Relaxed structures: amorphous Ge26As15Se59

A learned potential made each cell by melting and quenching, and DFT then relaxed it at 0 K.

A cell of the glass, with its volume free (As14Ge25Se57), relaxed in r2SCAN+rVV10:
96
Lattice="14.1563 0 0 0 14.1563 0 0 0 14.1563" pbc="T T T"
As 4.114 8.193 0.346
Ge 1.005 6.477 0.376
Se 11.239 10.109 0.389
Ge 11.797 12.424 0.435
As 5.199 2.582 0.99
Se 4.446 5.812 0.958
Se 13.049 2.106 1.145
Se 6.282 0.46 1.215
Se 7.985 7.361 1.204
Se 2.106 0.161 1.681
Se 2.585 9.038 2.07
Ge 6.319 6.156 2.379
Ge 3.442 1.853 2.659
Se 9.482 1.982 2.671
As 2.004 6.801 2.702
Ge 11.69 1.103 2.833
Se 12.765 5.228 2.827
Se 11.827 12.891 2.79
As 10.644 7.836 2.908
Ge 13.914 3.155 3.093
As 1.929 12.43 3.165
Se 2.035 3.7 3.407
Se 6.808 4.079 3.38
As 9.153 9.746 3.522
Se 4.21 11.755 3.564
Se 12.672 8.939 3.715
Ge 13.986 6.989 3.934
Se 5.534 7.779 3.881
Ge 9.197 3.992 4.009
Se 7.518 13.085 4.407
Se 4.519 1.497 4.748
Se 12.867 1.856 4.78
As 10.443 6.085 4.77
Ge 7.549 8.487 4.902
Ge 5.219 13.401 4.934
Se 1.37 13.481 5.269
Se 10.169 10.599 5.544
Se 2.93 8.462 5.628
Se 8.574 6.728 6.12
Ge 8.137 11.642 6.204
As 9.606 1.079 6.297
Se 9.037 3.374 6.327
Se 13.981 6.448 6.279
Se 6.439 9.989 6.375
As 2.684 11.87 6.483
Se 4.399 5.043 7.028
Ge 1.029 8.357 7.057
Se 4.656 13.037 7.244
Se 1.541 2.971 7.493
As 4.133 7.457 7.513
Se 13.723 10.21 7.519
As 8.056 0.748 7.931
Ge 1.021 11.99 8.311
Se 13.376 13.768 8.269
Se 8.447 12.566 8.362
Se 12.025 2.776 8.531
Se 11.168 6.505 8.735
Ge 3.458 3.71 8.769
Ge 0.047 1.919 8.97
Se 2.26 7.846 8.988
Se 7.868 8.28 9
Se 4.58 1.729 9.495
Se 8.135 4.505 9.807
Ge 12.099 4.679 9.954
Ge 9.2 6.619 10.002
As 11.932 12.832 9.983
Se 14.152 5.723 10.276
Se 4.71 9.838 10.437
Se 1.742 12.074 10.541
Se 3.342 5.024 10.744
Se 9.146 1.151 10.967
Ge 6.693 8.683 11.014
Se 0.762 1.863 11.217
Ge 13.667 11.832 11.414
As 5.621 2.429 11.492
Ge 1.259 4.19 11.521
Se 13.192 9.516 11.5
Se 6.077 13.517 11.513
Ge 9.214 3.382 11.589
Ge 11.53 0.71 11.744
Se 11.397 4.13 12.125
Se 5.962 6.684 12.073
Ge 5.582 11.267 12.13
Se 9.756 7.317 12.215
Se 7.652 10.166 12.572
Se 2.333 7.719 12.961
Se 3.869 1.93 13.086
Ge 7.957 6.218 13.273
Se 10.183 13.641 13.464
Se 13.98 12.748 13.625
Ge 4.867 13.815 13.557
Se 8.149 3.889 13.688
Se 1.207 4.167 13.895
As 13.473 9.423 13.903
Se 3.991 11.576 13.872
Se 12.922 7.091 14.043

A cell of the glass, with its volume free (As16Ge27Se61), relaxed in r2SCAN+rVV10:
104
Lattice="14.5167 0 0 0 14.5167 0 0 0 14.5167" pbc="T T T"
Se 10.001 5.429 0.162
Se 6.078 0.716 0.398
Ge 5.599 6.652 0.437
Se 2.593 2.477 0.474
Ge 6.356 3.022 0.778
Se 11.526 8.755 0.792
Ge 9.734 3.316 1.204
As 3.252 6.05 1.277
Se 12.488 13.77 1.464
As 4.161 3.783 1.67
Ge 11.379 6.554 1.724
As 8.242 10.728 1.686
As 0.23 0.087 1.775
Ge 13.318 3.438 1.777
Se 13.658 5.798 1.831
Se 6.05 11.854 1.89
Se 9.278 12.906 1.889
Ge 4.669 9.973 2.045
Se 7.077 7.379 2.224
Se 2.274 10.254 2.175
Se 7.805 3.29 2.594
Se 11.32 2.738 2.803
Se 0.241 2.1 3.089
Se 2.295 6.192 3.452
Se 13.596 8.71 3.487
Se 5.562 8.452 3.659
Se 2.814 13.752 3.711
Se 4.311 3.19 3.935
Se 10.407 6.475 3.905
Se 8.99 9.966 3.85
Ge 2.304 11.449 4.222
Ge 9.608 12.242 4.198
Se 12.007 12.593 4.622
Se 6.49 14.39 4.574
As 4.146 5.522 4.815
Ge 13.059 10.511 4.983
Ge 12.3 7.446 5.074
Se 9.857 0.988 5.213
Ge 4.547 13.289 5.266
Se 4.314 10.894 5.374
Ge 11.474 4.074 5.602
Se 7.342 5.084 5.691
Se 0.665 11.152 5.925
Ge 8.376 13.598 5.965
Se 13.221 5.762 6.363
Se 11.714 9.275 6.491
Se 2.738 4.697 6.603
As 9.2 4.226 7.006
Ge 11.106 0.688 7.168
Se 3.436 13.836 7.333
Se 13.368 14.358 7.266
Se 4.819 7.783 7.426
Ge 6.662 6.268 7.614
Se 6.748 11.613 7.735
Se 8.418 7.837 7.817
Se 11.677 2.899 8.053
Se 6.232 1.115 8.173
Ge 2.993 6.478 8.169
As 9.958 6.141 8.434
Se 1.215 8.051 8.439
Ge 5.427 13.448 8.509
As 9.542 13.847 8.623
Ge 13.664 1.677 8.722
Se 1.17 2.863 8.851
As 8.317 1.436 9.298
Se 9.863 10.267 9.338
Se 6.551 4.809 9.492
Ge 8.118 11.907 9.782
Ge 3.86 10.396 9.89
Se 13.371 10.54 10.053
Se 1.167 13.371 10.242
As 13.44 5.235 10.298
Se 3.002 5.644 10.406
Ge 0.854 6.744 10.422
As 8.605 5.717 10.516
Se 11.073 13.831 10.571
Ge 11.286 11.456 10.768
Se 5.065 12.64 10.774
Se 5.665 8.946 10.884
Se 13.235 1.638 11.061
As 0.415 3.409 11.116
Se 9.953 3.766 11.092
Se 7.598 0.659 11.446
Se 11.234 7.603 11.447
Ge 0.508 11.446 11.507
Ge 3.094 13.847 11.48
Se 3.755 1.597 11.554
Se 2.429 10.146 11.921
Ge 8.479 2.577 12.5
As 12.897 6.207 12.554
Se 0.343 7.645 12.551
As 6.48 9.871 12.902
Se 10.454 11.212 13.013
Se 8.012 8.037 13.141
Se 6.847 4.174 13.292
Ge 10.294 8.844 13.255
As 12.891 13.777 13.61
Se 14.264 11.784 13.726
Ge 4.005 0.953 13.838
Se 3.104 13.279 13.791
As 0.26 0.904 13.913
Se 13.365 2.857 14.001
Se 9.735 1.534 14.188
Se 4.603 8.893 14.363

A cell of the glass, with its volume free (As14Ge25Se57), relaxed in r2SCAN+rVV10:
96
Lattice="14.2661 0 0 0 14.2661 0 0 0 14.2661" pbc="T T T"
Se 1.011 0.772 0.005
Ge 4.641 2.511 0.112
Se 0.173 7.965 0.274
Se 6.931 10.207 0.282
Ge 5.638 5.388 0.424
Se 14.149 11.841 0.361
Se 9.76 4.758 0.625
Se 4.625 0.296 0.937
As 11.012 9.244 0.883
Se 3.609 4.279 1.238
Se 11.929 0.227 1.437
Ge 5.483 8.662 1.397
As 12.501 7.296 1.613
Se 6.728 6.734 2.042
Se 8.643 13.283 2.143
Se 13.101 3.643 2.224
Ge 7.415 11.272 2.325
Ge 10.835 4.201 2.641
As 13.191 13.078 2.92
As 7.404 3.545 3.177
Se 4.341 9.627 3.267
As 5.246 11.871 3.28
As 14.254 5.443 3.401
Se 11.885 10.969 3.366
Se 9.542 2.433 3.56
Se 6.145 1.545 3.692
Se 8.463 9.637 3.705
Se 10.672 6.165 4.016
Se 0.342 8.708 4.551
Se 12.398 0.3 4.682
Se 1.579 4.165 4.682
Se 1.344 12.462 4.724
Se 6.785 4.613 5.288
As 12.655 5.861 5.327
As 12.645 9.921 5.306
Se 6.124 12.226 5.462
Ge 7.803 10.552 5.775
Ge 6.523 2.353 5.884
Se 12.236 3.566 6.006
Ge 14.148 13.822 6.035
As 2.841 11.392 6.322
Ge 0.259 3.311 6.452
Ge 1.674 9.162 6.461
Se 2.931 7.1 6.595
Se 9.698 11.563 6.796
Se 8.457 1.39 6.907
Se 6.996 8.67 6.984
Se 1.194 1.238 7.076
Se 4.864 1.716 7.449
Se 9.491 5.431 7.489
As 10.609 7.597 7.656
Se 12.826 12.815 7.741
Se 0.784 4.671 8.38
Se 2.41 12.495 8.4
Ge 6.794 0.803 8.486
Se 0.275 9.323 8.473
Ge 3.946 7.313 8.736
Ge 8.572 8.454 8.774
Se 5.641 5.626 8.936
Ge 0.228 11.706 8.947
Ge 8.736 12.076 8.919
Se 6.452 12.744 8.885
Se 4.32 9.636 8.987
Ge 10.485 5.09 9.615
Se 11.893 6.99 9.634
Se 10.05 13.855 9.778
Se 11.566 3.012 9.99
Ge 13.908 3.456 10.053
Ge 7.364 6.778 10.155
Ge 2.253 9.416 10.242
Se 0.414 1.2 10.401
Se 8.801 10.21 10.368
Se 7.052 1.981 10.517
Se 2.342 7.035 10.48
Se 8.776 5.186 11.259
As 14.092 11.952 11.337
Ge 8.487 0.355 11.433
Se 12.862 9.867 11.543
Se 6.405 8.01 11.957
Se 3.65 2.051 12.133
Se 3.591 12.373 12.065
Se 0.284 4.352 12.221
Ge 1.175 2.196 12.388
Ge 1.711 10.709 12.407
Se 7.226 12.952 12.568
As 4.705 6.505 12.711
Se 10.28 7.956 13.191
Se 10.659 11.846 13.207
Se 9.701 1.223 13.296
Ge 3.126 14.192 13.396
As 12.537 13.413 13.61
As 11.574 6.053 13.902
Ge 13.064 9.79 13.949
Se 6.808 3.363 14.053
Ge 9.033 13.319 14.081
Se 3.689 8.084 14.188

A cell of the glass, with its volume free (As16Ge27Se61), relaxed in r2SCAN+rVV10:
104
Lattice="14.4487 0 0 0 14.4487 0 0 0 14.4487" pbc="T T T"
As 10.696 7.693 0.056
Se 12.395 1.313 0.393
Ge 10 1.306 0.555
Ge 7.483 8.782 0.691
Ge 12.77 13.456 0.829
Se 5.014 9.656 0.978
Ge 5.012 12.088 0.999
Se 10.868 12.103 1.379
Se 4.063 2.694 1.542
As 6.15 5.106 1.551
Se 14.271 7.104 1.651
Se 2.886 12.747 1.777
As 6.557 2.673 1.885
Ge 0.263 9.708 2.024
Se 6.96 12.972 2.041
Se 8.343 5.845 2.203
Ge 11.932 7.561 2.221
Se 9.368 0.797 2.772
Se 14.054 12.969 2.805
Ge 2 5.03 2.901
Se 8.296 9.506 2.947
As 11.938 4 2.97
Se 0.943 2.753 3.134
Ge 12.074 11.757 3.368
Se 5.09 7.31 3.705
Se 1.991 9.292 3.719
Se 12.648 9.412 3.672
Ge 7.485 7.469 3.815
Ge 2.915 11.442 3.807
Se 11.291 6.109 3.983
Se 7.067 3.47 4.143
Se 4.274 0.791 4.32
As 10.455 2.432 4.273
Se 5.15 11.185 4.55
Se 3.872 4.441 4.613
Se 12.495 1.232 4.663
As 13.65 3.356 4.679
Se 0.852 6.309 4.822
Se 11.077 12.491 5.365
Se 1.844 12.925 5.351
Ge 6.128 1.714 5.473
As 3.041 2.384 5.673
Se 7.913 0.194 5.974
Se 8.147 7.099 6.042
As 4.457 7.673 6.003
As 2.689 5.798 6.25
Se 14.068 9.863 6.524
As 6.099 5.989 6.861
Ge 4.895 11.33 6.911
Ge 12.152 11.163 7.078
Ge 1.288 11.418 7.09
Se 4.894 2.543 7.334
Se 10.546 9.435 7.448
Se 6.967 10.262 7.37
Se 0.561 0.54 7.632
Se 11.364 5.702 7.651
Se 4.744 13.534 7.73
Ge 8.55 1.355 7.949
Se 3.078 10.102 7.903
Se 8.148 3.696 7.963
Se 10.93 1.458 8.173
As 8.221 12.115 8.254
Ge 10.426 3.752 8.636
Se 14.202 3.839 8.676
Ge 0.338 12.908 8.781
As 12.366 12.559 9.137
Se 6.15 6.343 9.248
As 6.292 13.056 9.531
Ge 0.56 1.841 9.58
As 4.944 8.418 9.745
Ge 10.568 9.764 9.79
Se 7.291 0.754 9.874
Se 2.904 5.634 9.994
Ge 11.626 6.271 9.969
Se 2.815 1.963 10.331
Ge 0.668 5.176 10.428
Se 13.814 7.198 10.408
Se 12.71 10.57 10.44
Se 8.92 11.339 10.438
Se 1.702 12.68 10.715
Se 9.945 7.743 10.816
Ge 2.558 7.947 10.758
Se 10.931 4.208 10.92
Se 13.418 1.024 11.141
Se 6.115 9.229 11.636
Ge 0.488 14.053 12.258
Ge 7.728 3.466 12.423
Ge 2.369 2.74 12.531
Se 0.461 4.191 12.632
Se 6.146 1.629 13.042
As 4.16 9.656 13.077
Se 3.055 7.581 13.203
Se 5.5 12.7 13.219
Se 9.294 14.182 13.317
Se 13.771 12.371 13.425
Se 6.011 5.201 13.511
As 13.877 7.252 13.588
Ge 4.549 3.206 13.7
Se 12.38 9.174 13.654
Se 1.833 0.778 13.83
Se 11.966 5.75 13.775
Se 8.611 10.522 13.793
Ge 7.702 12.658 14.239
Se 9.328 3.485 14.432

A cell of the glass, with its volume free (As14Ge25Se57), relaxed in r2SCAN+rVV10:
96
Lattice="14.16 0 0 0 14.16 0 0 0 14.16" pbc="T T T"
Se 9.737 8.731 0.002
Se 2.943 3.091 0.073
Se 7.079 5.149 0.128
Ge 12.061 9.154 0.066
Se 2.641 7.228 0.299
Se 10.603 5.249 0.708
Se 8.139 12.328 0.659
Ge 3.347 9.547 1.035
Se 8.642 1.766 1.284
As 12.481 3.878 1.252
Ge 6.399 10.879 1.396
As 4.435 0.061 1.542
As 13.965 5.889 1.513
Se 4.349 6.25 1.563
Se 0.418 1.036 1.97
Se 12.778 10.327 2.035
As 2.078 13.466 2.149
Se 6.827 9.016 2.818
As 10.519 10.673 2.76
Se 4.92 12.164 2.788
Ge 7.976 2.774 3.309
Se 12.573 6.707 3.285
Se 5.567 2.896 3.465
As 10.694 0.393 3.639
Ge 3.29 6.381 3.673
Se 8.366 5.048 3.893
Se 1.87 8.278 3.901
Se 1.717 4.662 4.241
Ge 0.343 6.58 4.641
Se 10.264 9.025 4.566
Se 8.221 12.217 4.571
Ge 8.03 9.827 4.695
As 10.642 12.264 4.707
Se 12.247 3.63 4.85
Ge 6.238 4.66 4.939
Se 8.893 1.316 4.955
Se 0.238 0.2 5.068
Se 5.061 6.684 5.226
Ge 12.274 1.279 5.313
Se 3.443 1.446 5.636
As 5.724 1.436 6.475
Se 3.298 11.946 6.467
Se 6.934 9.155 6.697
Se 13.631 6.848 6.821
Ge 12.236 4.883 6.9
Se 6.209 3.747 7.138
Se 13.649 11.105 7.058
Ge 13.827 13.452 7.167
Se 2.448 8.466 7.292
Ge 3.095 14.093 7.432
Se 11.792 0.491 7.529
Se 10.002 5.366 7.459
Ge 1.748 10.688 7.744
As 7.928 11.051 7.868
Se 2.977 5.082 7.978
Se 11.472 8.946 8.424
Se 13.303 3.642 8.626
Se 5.008 0.603 8.667
Se 1.199 0.011 8.841
Se 8.627 1.539 8.837
Ge 10.502 7.012 9.144
Ge 0.948 5.034 9.242
Ge 9.038 13.317 9.274
As 9.336 10.069 9.648
As 2.727 8.284 9.688
As 3.962 3.886 9.813
Se 8.346 7.913 9.933
As 6.68 10.776 9.981
Se 1.972 10.56 10.099
Se 7.375 4.833 10.311
Se 0.66 7.085 10.403
Se 11.305 12.988 10.405
Se 1.781 3.225 10.694
Ge 7.975 2.581 10.793
Se 11.469 6.232 11.139
Se 7.409 12.836 11.165
Se 4.176 5.68 11.669
Ge 12.24 0.686 12.072
Se 6.03 2.039 12.101
Se 9.917 2.795 12.145
Se 12.527 10.315 12.213
Ge 6.106 4.421 12.28
Ge 9.383 6.852 12.285
Se 0.861 -0.001 12.461
Ge 10.839 11.946 12.515
Ge 1.92 4.905 12.819
As 8.492 11.096 12.771
Se 13.351 3.311 13.19
Se 4.342 13.38 13.457
Se 1.579 10.452 13.62
Se 13.418 7.238 13.757
Se 5.412 9.738 13.767
Ge 0.966 1.857 13.999
Ge 2.112 12.685 13.962
Se 11.371 13.693 14.037
Ge 8.982 3.685 14.142

A cell of the glass, with its volume free (As16Ge27Se61), relaxed in r2SCAN+rVV10:
104
Lattice="14.6478 0 0 0 14.6478 0 0 0 14.6478" pbc="T T T"
As 5.376 13.671 0.031
Se 8.906 2.487 0.195
Se 8.784 8.061 0.293
Se 3.076 6.407 0.372
Se 13.635 11.852 0.427
As 5.822 11.293 0.649
Ge 0.784 7.317 0.918
Ge 12.762 14.03 0.905
Se 3.203 13.288 1.067
Se 12.275 3.554 1.321
Se 12.224 7.541 1.383
As 8.035 11.351 1.728
Se 6.397 0.221 1.863
Se 0.437 5.082 1.886
Se 10.604 14.037 1.929
Se 5.574 8.001 1.987
As 10.152 2.912 2.242
Ge 7.732 8.96 2.216
Se 14.255 0.432 2.414
As 4.178 11.598 2.473
As 12.835 5.478 2.601
As 13.848 11.066 2.638
Se 9.176 5.082 2.698
Se 11.518 10.713 3.203
Ge 5.591 13.343 3.498
Se 5.968 3.292 3.562
Se 1.65 8.646 3.658
Ge 14.192 13.214 3.884
Se 7.787 12.259 4.027
Se 3.701 5.551 4.159
As 13.973 8.408 4.336
Se 8.604 8.495 4.388
Se 2.543 2.261 4.522
Ge 8.048 4.041 4.509
Se 1.833 12.761 4.469
Ge 2.059 6.892 5.245
Se 9.381 2.213 5.273
As 4.482 3.628 5.403
Ge 7.352 10.231 5.394
Ge 2.768 0.025 5.517
As 11.669 10.996 5.55
As 12.319 13.422 5.54
Se 14.456 6.302 5.585
Se 5.012 10.096 5.594
Se 5.13 14.376 5.584
Se 13.863 1.755 6.03
Se 13.84 10.02 6.11
Ge 0.907 3.575 6.2
Se 7.809 5.248 6.548
As 5.09 7.973 6.845
Se 2.762 7.793 7.322
Ge 8.736 3.189 7.363
Se 8.557 10.477 7.397
Se 13.266 13.035 7.699
Ge 14.535 0.377 7.773
Se 2.192 14.376 7.783
Se 7 1.68 8
Se 2.362 3.298 8.195
Se 5.649 12.727 8.666
Se 13.936 4.941 8.957
Ge 6.763 10.642 8.967
Se 10.248 3.025 9.137
Se 5.476 8.667 9.123
Se 14.068 8.35 9.4
Se 11.293 10.619 9.392
Se 10.529 6.804 9.641
Ge 0.626 3.171 9.766
Se 9.52 13.769 9.754
Se 14.025 1.147 9.95
Ge 11.738 4.746 9.952
Ge 6.33 2.575 10.099
Se 4.441 0.881 10.209
Se 5.569 4.682 10.329
Ge 11.93 8.56 10.41
Se 2.63 11.127 10.446
As 1.335 13.17 10.699
Ge 9.756 11.682 10.823
As 5.543 13.446 10.975
Se 2.655 7.288 11.131
Se 7.664 10.593 11.156
Ge 7.878 14.355 11.362
Ge 0.442 8.031 11.504
Se 7.816 2.001 11.84
Se 14.155 12.034 11.801
Se 1.648 3.509 11.877
Ge 1.113 10.299 12.087
Ge 3.066 1.615 12.203
Se 11.82 3.877 12.185
Se 5.643 8.25 12.722
Se 12.063 9.15 12.693
Se 1.985 14.262 12.812
Ge 4.614 4.749 12.873
Se 14.42 6.314 13.042
Se 10.241 11.837 13.146
As 10.377 5.357 13.279
Ge 3.369 7.985 13.312
Se 12.237 0.602 13.595
As 8.479 13.41 13.569
Ge 12.138 6.911 13.716
Se 4.456 2.409 13.864
Se 2.36 10.024 14.112
Se 6.618 4.867 14.384
Ge 10.008 0.435 14.503
Ge 6.588 7.163 14.611
